Relaxed structures: Im-3m Li(111) on Fm-3m Al(111)

1 cell of Li(111) on 3 of Al(111), with [1-10] along [1-21]; the film is strained by −0.8% and −0.8% in the plane and +0.5% along its normal. The learned potential PET-MAD placed the film on the substrate, for up to three pairs of terminations. DFT then relaxed up to 6 Å on each side of the interface, with the rest of the substrate held and the rest of the film rigid, and the same atoms of each slab alone.

The interface (Al18Li12), relaxed in r2SCAN+rVV10:
30
Lattice="0 4.8717 0 -4.219 -2.4359 0 0 0 38.4" pbc="T T F"
Al -1.408 0.803 7.281
Al -2.814 3.239 7.281
Al -0.002 3.239 7.281
Al -4.217 -0.816 9.599
Al -2.811 1.62 9.599
Al -1.405 4.056 9.599
Al -2.813 0 11.896
Al 0 0 11.896
Al -1.406 2.436 11.896
Al -2.813 -1.624 14.192
Al -1.406 0.812 14.192
Al 0 3.248 14.192
Al -1.423 -0.799 16.522
Al -2.831 1.632 16.51
Al -0.017 1.635 16.509
Al -2.803 0.011 18.814
Al -0.026 -0.012 18.809
Al -1.437 2.467 18.808
Li -0.035 1.634 20.884
Li -2.835 1.642 21.071
Li -1.408 -0.793 21.539
Li -4.067 -0.753 23.427
Li -2.644 1.699 23.923
Li -1.232 4.138 24.999
Li -4.03 -0.719 26.23
Li -2.618 1.717 27.107
Li -1.21 4.153 28.241
Li -4.026 -0.721 29.264
Li -2.616 1.72 29.931
Li -1.209 4.154 31.294

The strained slab of Im-3m Li(111) alone (Li12), relaxed in r2SCAN+rVV10:
12
Lattice="0 4.8717 0 -4.219 -2.4359 0 0 0 25.6" pbc="T T F"
Li -4.081 -0.726 7.156
Li -2.67 1.712 8.422
Li -1.262 -0.726 9.116
Li -4.069 -0.73 10.23
Li -2.654 1.706 11.314
Li -1.241 4.139 12.223
Li -4.044 -0.736 13.326
Li -2.632 1.7 14.203
Li -1.224 4.136 15.338
Li -4.04 -0.739 16.36
Li -2.631 1.703 17.027
Li -1.223 4.137 18.39
